Relaxed structures from a DFT study of a Si dangling bond (backed by three N) near the interface of Si3N4 on the polar faces of GaN

They can include metastable forms and reference structures, such as a clean host or a free molecule. Learned potentials proposed many of the starting structures, and made any amorphous part.

A reaction's end (Ga75H24N147Si50), relaxed in r2SCAN:
296
Lattice="11.4786 0 0 -0.4415 11.4701 0 -0.2932 -0.2245 23.9293" pbc="T T T"
H 7.306 10.248 0.023
N 10.182 1.226 0.448
N 0.052 6.621 0.527
N 9.211 4.39 0.683
N 1.703 0.423 0.837
N 7.012 1.95 0.799
N 3.856 2.699 0.842
N 0.795 3.569 0.826
N 6.17 4.936 0.795
N 3.092 5.772 0.826
N 2.187 8.85 0.835
N 10.558 9.627 0.783
N 4.32 11.075 0.775
N 8.326 7.341 0.936
N 5.3 8.075 0.918
N 7.444 10.386 1.013
Ga 8.758 2.487 1.254
Ga 10.158 7.83 1.344
Ga 9.256 10.968 1.321
Ga 6.55 0.253 1.436
Ga 0.426 1.678 1.352
Ga 5.706 3.139 1.432
Ga 10.975 4.866 1.412
Ga 4.789 6.242 1.417
Ga 1.802 7.018 1.354
Ga 0.856 10.178 1.392
Ga 3.389 0.888 1.454
Ga 2.61 4.08 1.459
Ga 7.882 5.544 1.474
Ga 3.936 9.334 1.504
Ga 7.037 8.605 1.587
N 0.375 1.738 3.332
N 8.811 2.497 3.271
N 10.985 4.825 3.334
N 1.713 7.079 3.338
N 10.125 7.84 3.309
N 9.238 10.932 3.3
N 6.549 0.185 3.394
N 3.489 0.94 3.404
N 5.668 3.246 3.383
N 2.59 4.002 3.399
N 7.895 5.541 3.39
N 4.833 6.307 3.378
N 3.925 9.356 3.418
N 0.83 10.117 3.362
N 7.024 8.604 3.482
Ga 1.696 0.445 3.989
Ga 10.111 1.232 3.991
Ga 7.03 1.982 3.964
Ga 3.912 2.726 4.032
Ga 0.821 3.505 3.994
Ga 9.231 4.257 3.986
Ga 6.12 5.019 4.023
Ga 3.042 5.801 3.988
Ga -0.034 6.594 4.013
Ga 8.375 7.325 4.027
Ga 2.135 8.853 4.021
Ga 10.546 9.64 3.978
Ga 7.474 10.424 4.013
Ga 5.246 8.075 4.061
Ga 4.36 11.152 4.058
N 7.017 1.981 5.933
N 0.822 3.507 5.949
N 9.227 4.269 5.935
N 3.033 5.801 5.947
N 10.539 9.643 5.935
N 1.697 0.453 5.96
N 10.105 1.22 5.954
N 3.909 2.739 5.979
N 6.124 5.028 5.962
N -0.054 6.578 5.958
N 8.356 7.339 5.963
N 5.236 8.089 5.992
N 2.139 8.869 5.967
N 7.464 10.412 5.962
N 4.352 11.156 6
Ga 6.568 0.204 6.604
Ga 3.454 0.962 6.625
Ga 0.39 1.729 6.625
Ga 8.773 2.487 6.588
Ga 5.681 3.239 6.594
Ga 2.586 4.02 6.604
Ga 10.992 4.784 6.591
Ga 7.894 5.547 6.566
Ga 4.794 6.295 6.605
Ga 1.722 7.081 6.597
Ga 10.116 7.873 6.603
Ga 7.013 8.621 6.578
Ga 3.903 9.366 6.612
Ga 0.818 10.147 6.621
Ga 9.226 10.908 6.611
N 8.762 2.494 8.538
N 5.669 3.236 8.543
N 10.998 4.788 8.54
N 7.882 5.563 8.5
N 4.791 6.287 8.548
N 1.722 7.087 8.536
N 6.998 8.627 8.519
N 3.894 9.355 8.549
N 6.55 0.194 8.562
N 3.449 0.968 8.578
N 0.394 1.727 8.596
N 2.581 4.018 8.56
N 10.114 7.903 8.55
N 0.822 10.147 8.59
N 9.219 10.907 8.569
Ga 9.209 4.3 9.125
Ga -0.049 6.599 9.139
Ga 8.336 7.354 9.118
Ga 5.235 8.082 9.143
Ga 10.091 1.226 9.196
Ga 6.994 1.98 9.19
Ga 3.9 2.751 9.224
Ga 0.838 3.513 9.246
Ga 6.13 5.016 9.161
Ga 3.016 5.799 9.207
Ga 2.137 8.858 9.226
Ga 7.447 10.396 9.189
Ga 4.319 11.139 9.177
Ga 1.71 0.441 9.287
Ga 10.55 9.68 9.285
N 9.196 4.342 11.045
N 8.338 7.381 11.03
N 10.063 1.242 11.133
N 6.137 4.988 11.11
N -0.061 6.635 11.056
N 5.238 8.048 11.076
N 4.272 11.094 11.111
N 6.988 1.966 11.155
N 3.893 2.761 11.179
N 0.827 3.528 11.241
N 3.003 5.802 11.151
N 2.143 8.832 11.181
N 7.426 10.395 11.154
N 1.715 0.428 11.267
N 10.553 9.745 11.313
Ga 10.957 4.867 11.65
Ga 6.472 0.159 11.709
Ga 8.771 2.565 11.69
Ga 7.868 5.626 11.708
Ga 4.795 6.254 11.715
Ga 10.087 7.9 11.722
Ga 6.989 8.589 11.703
Ga 5.664 3.224 11.787
Ga 1.672 7.051 11.822
Ga 3.928 9.284 11.758
Ga 3.487 0.966 11.867
Ga 0.349 1.712 11.856
Ga 2.599 4.056 11.94
Ga 9.124 11 11.868
Ga 0.927 10.103 12.014
H 3.753 1.124 13.446
H 0.207 1.525 13.393
N 6.09 0.003 13.536
N 8.941 2.95 13.537
N 10.781 5.199 13.577
N 8.072 5.778 13.621
N 5.003 6.105 13.611
N 9.983 7.823 13.614
N 6.965 8.281 13.589
N 1.388 7.125 13.742
N 4.048 8.68 13.75
N 2.931 4.293 13.817
N 9.016 -0.009 13.922
N 5.563 3.144 13.876
H -0.025 4.54 14.001
N 1.562 9.811 13.959
H 6.533 3.396 14.102
Si 9.136 4.572 14.069
Si 8.387 7.423 14.136
H 4.247 9.617 14.135
Si 5.481 7.612 14.209
Si -0.238 6.838 14.253
Si 4.535 4.664 14.38
H 0.446 2.673 14.451
Si 2.375 8.328 14.491
H 9.313 10.966 14.477
Si 5.586 1.332 14.568
Si 6.947 11.176 14.604
Si 8.825 1.713 14.698
N 0.539 3.406 15.16
Si 0.887 10.597 15.249
N 7.247 1.374 15.266
Si 2.163 3.917 15.293
N 1.519 0.804 15.507
N 9.174 4.318 15.733
N 10.66 10.652 15.664
N 3.355 2.738 15.849
N 8.453 7.873 15.832
N 4.646 0.456 15.891
N 10.084 1.83 15.896
N 5.68 7.646 15.922
N 6.566 10.173 15.905
N -0.429 6.775 15.993
N 4.677 4.848 16.112
Si 10.587 3.454 16.16
N 2.796 8.022 16.178
Si -0.106 0.809 16.27
Si 3.019 1.175 16.28
H 9.012 5.106 16.347
N 1.933 5.243 16.449
Si 7.027 8.597 16.426
Si 9.773 7.585 16.885
Si 4.366 7.895 16.943
N 1.269 10.013 16.888
Si 5.254 10.855 16.902
H 6.41 2.046 17.031
Si 4.527 3.343 16.979
Si 0.451 5.744 17.136
Si 3.424 5.391 17.285
Si -0.384 10.198 17.286
N 4.231 9.577 17.521
N 11.024 4.206 17.602
Si 2.498 9.155 17.587
N 5.695 2.355 17.695
H 6.713 6.058 17.849
N 2.616 1.326 17.939
N 10.259 8.928 17.921
N -0.146 0.324 17.992
N 6.859 0.125 18.147
N 9.308 6.436 18.061
N 7.118 8.798 18.131
N 3.503 3.961 18.214
N 4.038 6.702 18.175
H 2.06 0.583 18.335
N 0.466 6.79 18.526
H 8.717 2.097 18.643
Si 7.845 5.985 18.781
Si 2.644 2.715 18.944
Si 7.398 10.387 18.858
Si 10 3.878 19.025
Si 5.925 1.273 19.119
N 9.609 2.195 19.123
N 8.293 4.416 19.301
Si 10.471 6.5 19.34
N 2.076 8.816 19.318
Si 10.372 0.692 19.415
N 8.995 10.686 19.5
Si 10.103 9.295 19.632
Si 6.52 8.173 19.68
Si 1.497 7.231 19.843
N 4.973 -0.039 19.935
N 1.221 2.985 19.925
N 2.369 5.753 20.046
Si 4.203 6.35 20.024
N 10.849 4.971 20.052
N 3.723 2.335 20.203
N 5.409 4.928 20.229
N 7.464 6.874 20.244
N 4.91 8.049 20.171
N 6.344 2.472 20.341
N 9.868 7.771 20.307
N 6.676 9.802 20.301
Si 7.091 4.014 20.432
N 2.146 0.294 20.514
Si 1.045 4.627 20.534
N -0.032 9.873 20.592
Si 1.716 10.038 20.573
Si 3.77 0.751 20.797
Si 4.862 3.388 20.757
Si 4.811 9.774 20.761
Si 1.133 1.584 21.046
N 10.994 0.921 21.137
H -0.388 10.692 21.103
N 0.696 7.362 21.541
Si 8.67 7.373 21.465
H 0.179 8.242 21.527
N 3.145 9.844 21.67
N 3.741 6.691 21.931
Si 7.272 10.107 21.908
H 3.167 7.538 21.95
N 8.376 0.291 22.162
N 7.427 4.171 22.169
N 0.768 4.824 22.278
N 8.193 8.744 22.328
N 4.548 3.641 22.446
N 9.534 6.018 22.36
H 4.599 6.912 22.419
N 5.54 10.145 22.389
H 7.585 0.822 22.546
N 4.091 0.921 22.475
Si 9.825 1.249 22.5
N 1.698 2.299 22.525
N 10.164 3.018 22.525
H 3.245 5.969 22.462
Si -0.173 6.229 22.622
H 5.89 6.052 22.651
Si 9.01 4.365 22.829
Si 4.06 10.808 22.95
Si 3.447 2.39 23.047
Si 0.41 3.351 23.03
Si 5.905 4.617 22.979
H 1.936 8.657 23.743
H 10.196 9.392 23.691
H 5.09 7.992 23.841
H 7.97 7.267 23.855

A reaction's end (Ga75H24N147Si50), relaxed in r2SCAN:
296
Lattice="11.4786 0 0 -0.4415 11.4701 0 -0.2932 -0.2245 23.9293" pbc="T T T"
H 7.241 10.33 0.014
N 10.152 1.246 0.433
N 0.027 6.638 0.539
N 9.151 4.427 0.669
N 6.088 5.061 0.67
N 1.684 0.446 0.847
N 6.977 1.996 0.786
N 3.822 2.725 0.82
N 0.738 3.577 0.825
N 3.048 5.798 0.833
N 2.165 8.873 0.845
N 10.54 9.65 0.792
N 4.303 11.098 0.782
N 8.339 7.391 0.978
N 5.258 8.126 0.958
N 7.417 10.429 1.004
Ga 8.727 2.515 1.236
Ga 9.232 10.99 1.315
Ga 6.523 0.298 1.44
Ga 0.394 1.69 1.354
Ga 5.675 3.212 1.365
Ga 2.565 4.102 1.442
Ga 10.928 4.89 1.406
Ga 7.818 5.589 1.433
Ga 4.731 6.299 1.428
Ga 1.771 7.044 1.366
Ga 10.164 7.86 1.385
Ga 0.836 10.201 1.394
Ga 3.372 0.912 1.457
Ga 3.899 9.373 1.536
Ga 7.013 8.649 1.585
N 0.35 1.756 3.332
N 8.79 2.521 3.256
N 5.645 3.292 3.334
N 10.956 4.849 3.328
N 1.69 7.104 3.349
N 10.114 7.865 3.337
N 9.216 10.954 3.297
N 6.527 0.217 3.395
N 3.471 0.967 3.404
N 2.561 4.024 3.387
N 7.857 5.567 3.359
N 4.804 6.337 3.384
N 3.898 9.387 3.442
N 0.811 10.14 3.367
N 7.003 8.634 3.481
Ga 7.002 2.021 3.942
Ga 1.677 0.468 3.989
Ga 10.085 1.255 3.988
Ga 3.895 2.758 4.013
Ga 0.795 3.525 3.988
Ga 9.198 4.285 3.969
Ga 6.094 5.049 4.017
Ga 3.015 5.821 3.988
Ga -0.052 6.61 4.024
Ga 8.35 7.348 4.018
Ga 2.111 8.876 4.035
Ga 10.528 9.668 3.988
Ga 7.453 10.453 4.014
Ga 5.225 8.104 4.066
Ga 4.341 11.183 4.067
N 7 2.004 5.917
N 0.806 3.523 5.945
N 9.209 4.289 5.922
N 3.018 5.817 5.947
N 10.525 9.662 5.944
N 1.684 0.47 5.96
N 10.088 1.237 5.951
N 3.898 2.759 5.965
N 6.11 5.046 5.955
N -0.067 6.592 5.967
N 8.341 7.354 5.958
N 5.223 8.107 5.996
N 2.124 8.886 5.979
N 7.45 10.43 5.962
N 4.34 11.175 6.005
Ga 6.557 0.226 6.601
Ga 3.442 0.982 6.622
Ga 0.375 1.744 6.622
Ga 8.756 2.506 6.579
Ga 5.668 3.257 6.589
Ga 2.572 4.034 6.599
Ga 10.975 4.797 6.589
Ga 7.88 5.564 6.564
Ga 4.78 6.311 6.604
Ga 1.709 7.095 6.602
Ga 10.101 7.889 6.604
Ga 7.002 8.637 6.579
Ga 3.891 9.384 6.616
Ga 0.805 10.165 6.628
Ga 9.212 10.926 6.614
N 8.755 2.504 8.531
N 5.664 3.245 8.539
N 10.99 4.796 8.539
N 7.877 5.572 8.499
N 4.787 6.295 8.548
N 1.717 7.094 8.54
N 6.995 8.634 8.521
N 6.546 0.203 8.56
N 3.443 0.976 8.576
N 0.387 1.736 8.594
N 2.576 4.026 8.556
N 10.108 7.911 8.552
N 3.891 9.364 8.553
N 0.816 10.156 8.596
N 9.213 10.916 8.572
Ga 9.203 4.307 9.126
Ga -0.055 6.606 9.141
Ga 8.332 7.361 9.124
Ga 5.232 8.089 9.146
Ga 10.084 1.236 9.194
Ga 6.99 1.988 9.188
Ga 3.896 2.758 9.221
Ga 0.833 3.52 9.243
Ga 6.126 5.024 9.16
Ga 3.013 5.805 9.206
Ga 2.134 8.865 9.228
Ga 7.441 10.404 9.19
Ga 4.315 11.149 9.178
Ga 1.705 0.45 9.287
Ga 10.545 9.687 9.288
N 9.199 4.341 11.048
N 8.344 7.379 11.037
N 10.063 1.244 11.132
N 6.142 4.986 11.109
N 3.008 5.802 11.149
N -0.057 6.635 11.058
N 5.245 8.048 11.081
N 4.275 11.095 11.112
N 6.992 1.965 11.153
N 3.897 2.76 11.174
N 0.831 3.529 11.238
N 2.149 8.832 11.183
N 7.429 10.394 11.156
N 1.717 0.429 11.268
N 10.555 9.744 11.319
Ga 6.475 0.158 11.711
Ga 8.773 2.565 11.694
Ga 10.962 4.867 11.652
Ga 7.872 5.623 11.716
Ga 4.799 6.252 11.716
Ga 10.093 7.898 11.732
Ga 6.997 8.587 11.71
Ga 5.668 3.22 11.783
Ga 1.677 7.05 11.821
Ga 3.934 9.283 11.762
Ga 3.489 0.966 11.867
Ga 0.35 1.713 11.853
Ga 2.606 4.054 11.935
Ga 9.127 11.001 11.869
Ga 0.933 10.101 12.015
H 3.756 1.115 13.444
H 0.202 1.526 13.389
N 6.105 -0.008 13.54
N 8.946 2.941 13.545
N 10.797 5.187 13.582
N 8.086 5.766 13.63
N 5.018 6.092 13.61
N 10.002 7.809 13.627
N 6.984 8.27 13.598
N 1.408 7.108 13.743
N 2.958 4.271 13.808
N 4.064 8.667 13.754
N 9.029 -0.019 13.925
N 5.584 3.127 13.87
H -0.009 4.525 14
N 1.578 9.79 13.958
H 6.557 3.374 14.089
Si 9.153 4.561 14.079
Si 8.405 7.408 14.146
H 4.262 9.603 14.142
Si 5.497 7.597 14.211
Si -0.214 6.823 14.262
H 0.465 2.657 14.45
Si 4.562 4.642 14.374
Si 2.394 8.31 14.496
H 9.327 10.952 14.474
Si 5.603 1.319 14.576
Si 6.961 11.16 14.61
Si 8.839 1.702 14.704
N 0.563 3.392 15.155
Si 0.902 10.577 15.245
N 7.262 1.358 15.276
Si 2.188 3.899 15.281
N 1.525 0.786 15.483
N 9.207 4.311 15.745
N 10.675 10.626 15.665
N 3.378 2.716 15.841
N 8.474 7.844 15.85
N 4.657 0.433 15.892
N 10.105 1.82 15.895
N 5.694 7.624 15.923
N 6.586 10.152 15.909
N -0.385 6.767 16.008
N 4.712 4.817 16.107
Si 10.62 3.443 16.167
N 2.814 8.004 16.186
Si -0.095 0.788 16.264
Si 3.023 1.154 16.263
H 9.048 5.098 16.36
N 1.973 5.236 16.419
Si 7.042 8.571 16.431
Si 9.809 7.565 16.891
N 1.294 10.005 16.887
Si 5.267 10.833 16.905
Si 4.541 3.318 16.984
Si 4.385 7.872 16.951
H 6.431 2.039 17.069
Si 0.511 5.731 17.143
Si 3.462 5.377 17.261
Si -0.36 10.18 17.285
N 4.252 9.551 17.53
N 11.077 4.189 17.609
Si 2.517 9.141 17.595
N 5.698 2.332 17.719
H 6.803 6.036 17.848
N 2.578 1.311 17.907
N 10.305 8.9 17.928
N -0.138 0.3 17.989
N 9.393 6.412 18.078
N 7.107 8.762 18.138
N 6.848 0.095 18.154
N 3.49 3.952 18.2
N 4.076 6.667 18.18
H 2.021 0.571 18.304
N 0.598 6.732 18.569
H 8.734 2.119 18.651
Si 7.924 5.978 18.797
Si 2.676 2.68 18.923
Si 7.385 10.354 18.861
Si 10.059 3.867 19.039
Si 5.906 1.233 19.142
N 9.643 2.187 19.102
N 8.359 4.41 19.334
N 2.104 8.822 19.333
Si 10.366 0.671 19.402
Si 10.571 6.481 19.353
N 8.99 10.66 19.483
Si 10.118 9.281 19.631
Si 6.515 8.134 19.689
Si 1.608 7.231 19.913
N 4.979 -0.127 19.951
N 1.324 2.991 19.974
Si 4.316 6.216 20.036
N 3.857 2.206 20.058
N 5.47 4.769 20.069
N 10.932 4.95 20.067
N 2.525 5.8 20.25
N 7.502 6.869 20.246
N 9.924 7.747 20.292
N 4.919 7.951 20.254
N 6.661 9.759 20.305
N 6.453 2.39 20.381
Si 7.098 4.001 20.399
N 2.133 0.281 20.507
Si 1.128 4.626 20.601
N -0.033 9.867 20.602
Si 1.714 10.024 20.585
Si 4.931 3.26 20.716
Si 3.77 0.674 20.785
Si 4.798 9.713 20.791
Si 1.122 1.565 21.05
N 10.977 0.929 21.129
H -0.392 10.678 21.118
Si 8.725 7.394 21.444
H 0.182 8.219 21.521
N 0.715 7.349 21.56
N 3.142 9.831 21.683
Si 7.291 10.122 21.889
N 8.349 0.312 22.122
N 7.281 4.384 22.148
N 4.599 6.075 22.202
N 0.763 4.813 22.317
N 8.306 8.819 22.269
H 7.531 0.873 22.385
N 4.499 3.52 22.364
N 9.531 6.038 22.358
H 4.845 7.04 22.359
N 5.546 10.113 22.407
N 4.046 0.885 22.466
Si 9.786 1.271 22.481
N 1.641 2.269 22.542
N 10.07 3.046 22.504
H 3.682 5.91 22.63
Si -0.167 6.231 22.639
H 6.742 7.545 22.704
Si 8.914 4.423 22.823
Si 5.65 4.72 22.851
Si 3.393 2.347 23.032
Si 0.348 3.342 23.031
H 6.525 6.891 22.988
Si 4.051 10.788 22.957
H 10.166 9.396 23.7
H 1.937 8.66 23.752
H 8.052 7.304 23.9
H 5.001 8.031 23.88

A reaction's end (Ga75H24N147Si50), relaxed in r2SCAN:
296
Lattice="11.4786 0 0 -0.4415 11.4701 0 -0.2932 -0.2245 23.9293" pbc="T T T"
H 7.244 10.304 0.028
N 10.161 1.237 0.444
N 0.038 6.635 0.545
N 9.179 4.412 0.679
N 6.074 5.057 0.722
N 1.687 0.442 0.846
N 6.987 1.983 0.801
N 3.834 2.725 0.833
N 0.769 3.577 0.835
N 10.54 9.645 0.788
N 4.303 11.097 0.78
N 8.304 7.377 0.933
N 2.167 8.865 0.854
N 3.048 5.804 0.999
N 5.271 8.101 0.968
N 7.416 10.42 1.016
Ga 8.732 2.515 1.24
Ga 5.695 3.229 1.345
Ga 10.13 7.847 1.346
Ga 9.232 10.985 1.319
Ga 6.526 0.294 1.448
Ga 0.4 1.688 1.358
Ga 10.94 4.878 1.413
Ga 7.814 5.573 1.414
Ga 1.745 7.059 1.425
Ga 0.837 10.198 1.397
Ga 3.376 0.914 1.453
Ga 2.574 4.071 1.49
Ga 4.78 6.285 1.538
Ga 3.914 9.362 1.519
Ga 7.016 8.637 1.595
N 0.354 1.753 3.336
N 8.796 2.514 3.264
N 5.653 3.284 3.34
N 10.967 4.843 3.337
N 10.104 7.857 3.312
N 9.22 10.949 3.3
N 6.53 0.208 3.403
N 3.474 0.961 3.405
N 2.567 4.01 3.425
N 7.867 5.56 3.357
N 1.682 7.107 3.389
N 3.904 9.379 3.434
N 0.812 10.136 3.369
N 4.813 6.335 3.46
N 7.006 8.629 3.492
Ga 7.006 2.016 3.94
Ga 1.681 0.465 3.989
Ga 10.089 1.25 3.989
Ga 3.911 2.747 4.024
Ga 0.796 3.518 4.004
Ga 9.203 4.28 3.968
Ga 6.113 5.031 4.034
Ga 3.011 5.814 4.01
Ga -0.066 6.61 4.029
Ga 8.351 7.337 4.017
Ga 2.116 8.882 4.044
Ga 10.527 9.657 3.979
Ga 7.458 10.448 4.017
Ga 5.232 8.112 4.089
Ga 4.343 11.176 4.064
N 7.004 1.998 5.92
N 9.213 4.284 5.925
N 10.527 9.656 5.939
N 1.686 0.467 5.962
N 10.092 1.233 5.954
N 3.904 2.752 5.977
N 0.806 3.518 5.958
N 6.117 5.039 5.972
N 3.016 5.813 5.966
N -0.071 6.59 5.972
N 8.343 7.35 5.959
N 5.226 8.11 6.014
N 2.127 8.887 5.986
N 7.454 10.427 5.966
N 4.341 11.171 6.005
Ga 6.559 0.222 6.599
Ga 3.444 0.977 6.623
Ga 0.377 1.74 6.625
Ga 8.76 2.502 6.578
Ga 5.674 3.249 6.595
Ga 2.575 4.028 6.604
Ga 10.975 4.794 6.593
Ga 7.887 5.56 6.568
Ga 4.784 6.307 6.605
Ga 1.707 7.095 6.603
Ga 10.1 7.887 6.606
Ga 7.008 8.635 6.582
Ga 3.892 9.385 6.624
Ga 0.805 10.163 6.627
Ga 9.216 10.922 6.612
N 8.758 2.502 8.533
N 5.667 3.241 8.545
N 10.991 4.795 8.544
N 7.882 5.571 8.503
N 1.716 7.095 8.542
N 6.999 8.633 8.524
N 6.548 0.201 8.56
N 3.444 0.973 8.578
N 0.389 1.733 8.598
N 2.576 4.022 8.561
N 4.789 6.294 8.55
N 10.109 7.912 8.554
N 3.891 9.364 8.559
N 0.816 10.156 8.597
N 9.216 10.915 8.571
Ga 9.205 4.304 9.128
Ga -0.056 6.605 9.14
Ga 8.336 7.359 9.123
Ga 5.235 8.088 9.14
Ga 10.085 1.234 9.194
Ga 6.995 1.984 9.187
Ga 3.898 2.756 9.217
Ga 0.832 3.518 9.242
Ga 6.13 5.022 9.155
Ga 3.013 5.805 9.198
Ga 2.133 8.866 9.226
Ga 7.445 10.403 9.186
Ga 4.318 11.149 9.176
Ga 1.707 0.449 9.287
Ga 10.545 9.686 9.287
N 8.347 7.378 11.036
N 10.065 1.244 11.133
N 9.198 4.34 11.051
N 6.143 4.986 11.105
N 3.005 5.803 11.142
N -0.059 6.636 11.057
N 5.247 8.05 11.075
N 4.277 11.097 11.111
N 6.995 1.961 11.154
N 3.898 2.759 11.17
N 0.827 3.528 11.239
N 2.147 8.835 11.181
N 7.433 10.395 11.153
N 1.721 0.432 11.271
N 10.556 9.745 11.318
Ga 6.479 0.155 11.709
Ga 8.775 2.564 11.696
Ga 10.96 4.869 11.651
Ga 7.872 5.623 11.714
Ga 4.798 6.253 11.697
Ga 10.094 7.899 11.731
Ga 7.001 8.589 11.699
Ga 3.934 9.285 11.748
Ga 5.671 3.219 11.771
Ga 1.676 7.051 11.813
Ga 3.495 0.968 11.862
Ga 0.35 1.713 11.853
Ga 2.603 4.053 11.918
Ga 9.128 11.002 11.867
Ga 0.93 10.105 12.01
H 3.791 1.125 13.446
H 0.203 1.512 13.388
N 6.104 -0.024 13.537
N 8.948 2.944 13.548
N 10.793 5.195 13.582
N 8.082 5.77 13.63
N 5.013 6.096 13.592
N 9.999 7.815 13.627
N 6.987 8.276 13.586
N 1.403 7.118 13.735
N 4.061 8.674 13.738
N 2.953 4.264 13.79
N 9.028 -0.017 13.926
N 5.582 3.126 13.854
H -0.014 4.529 13.998
N 1.569 9.808 13.954
H 6.553 3.371 14.081
Si 9.15 4.566 14.078
Si 8.403 7.413 14.144
H 4.265 9.611 14.121
Si 5.499 7.602 14.184
Si 4.561 4.638 14.34
Si -0.217 6.829 14.26
H 0.445 2.645 14.437
Si 2.385 8.327 14.473
H 9.326 10.955 14.475
Si 5.588 1.31 14.557
Si 6.961 11.16 14.608
Si 8.833 1.703 14.704
N 0.551 3.385 15.137
Si 0.892 10.584 15.248
N 7.252 1.359 15.264
Si 2.176 3.886 15.254
N 1.518 0.791 15.502
N 9.206 4.315 15.744
N 10.668 10.627 15.674
N 3.367 2.72 15.838
N 4.653 0.435 15.89
N 10.095 1.82 15.905
N 5.699 7.634 15.894
N 8.472 7.846 15.851
N 6.592 10.157 15.916
N -0.387 6.773 16.009
N 4.716 4.813 16.069
Si 10.616 3.443 16.161
N 2.804 8.026 16.16
Si -0.105 0.787 16.279
Si 3.02 1.159 16.273
H 9.048 5.101 16.361
N 1.955 5.234 16.387
Si 7.042 8.574 16.435
Si 9.804 7.566 16.895
Si 4.378 7.916 16.881
N 1.288 10.011 16.888
Si 5.274 10.846 16.905
H 6.43 2.037 17.043
Si 4.548 3.321 16.961
Si 0.501 5.733 17.141
Si 3.454 5.37 17.179
Si -0.364 10.178 17.294
N 4.25 9.56 17.517
N 11.081 4.188 17.602
Si 2.514 9.153 17.591
N 5.7 2.336 17.695
H 6.8 6.019 17.846
N 2.6 1.337 17.922
N 10.303 8.896 17.937
N -0.141 0.296 18
N 9.391 6.412 18.081
N 4.076 6.676 18.07
N 7.089 8.752 18.146
N 6.853 0.097 18.162
N 3.52 3.989 18.189
H 2.043 0.603 18.334
H 8.759 2.107 18.629
N 0.597 6.728 18.576
Si 7.922 5.959 18.797
Si 2.697 2.715 18.931
Si 7.375 10.343 18.875
Si 10.063 3.861 19.032
Si 5.906 1.251 19.13
N 9.65 2.179 19.115
N 8.363 4.389 19.305
N 2.112 8.83 19.324
Si 10.37 0.661 19.42
Si 10.56 6.488 19.363
N 8.983 10.651 19.501
Si 10.115 9.273 19.644
Si 6.516 8.106 19.713
Si 4.303 6.248 19.766
N 4.976 -0.098 19.944
Si 1.6 7.25 19.918
N 1.318 3.004 19.957
N 3.852 2.277 20.1
N 10.925 4.95 20.066
N 2.559 5.832 20.219
N 7.518 6.85 20.238
N 4.901 7.898 20.25
N 6.419 2.431 20.337
N 5.428 4.912 20.25
N 9.915 7.747 20.319
N 6.645 9.736 20.315
N 2.153 0.3 20.505
Si 7.2 3.948 20.471
Si 1.112 4.624 20.589
N -0.019 9.871 20.592
Si 1.727 10.044 20.578
Si 3.786 0.725 20.788
Si 4.939 3.332 20.774
Si 4.79 9.721 20.793
N 10.997 0.918 21.132
Si 1.139 1.578 21.055
H -0.379 10.681 21.114
Si 8.703 7.354 21.475
H 0.196 8.221 21.522
N 0.73 7.351 21.559
N 3.143 9.836 21.679
H 3.411 5.751 21.912
Si 7.275 10.084 21.914
N 8.37 0.28 22.145
N 7.407 4.201 22.151
N 0.805 4.825 22.314
N 8.235 8.749 22.31
N 4.566 3.584 22.416
N 9.56 6.015 22.364
N 5.535 10.119 22.404
H 7.568 0.828 22.48
N 4.076 0.913 22.467
Si 9.814 1.254 22.5
N 1.686 2.286 22.534
N 10.154 3.024 22.524
H 4.147 7.067 22.495
Si -0.158 6.228 22.645
H 6.353 6.302 22.649
N 4.013 6.076 22.672
Si 8.963 4.372 22.821
Si 5.654 4.994 22.851
Si 3.452 2.396 23.038
Si 0.397 3.342 23.039
Si 4.054 10.807 22.957
H 3.353 5.915 23.513
H 10.174 9.405 23.696
H 1.922 8.637 23.761
H 7.935 7.309 23.853
H 5.075 7.937 23.885
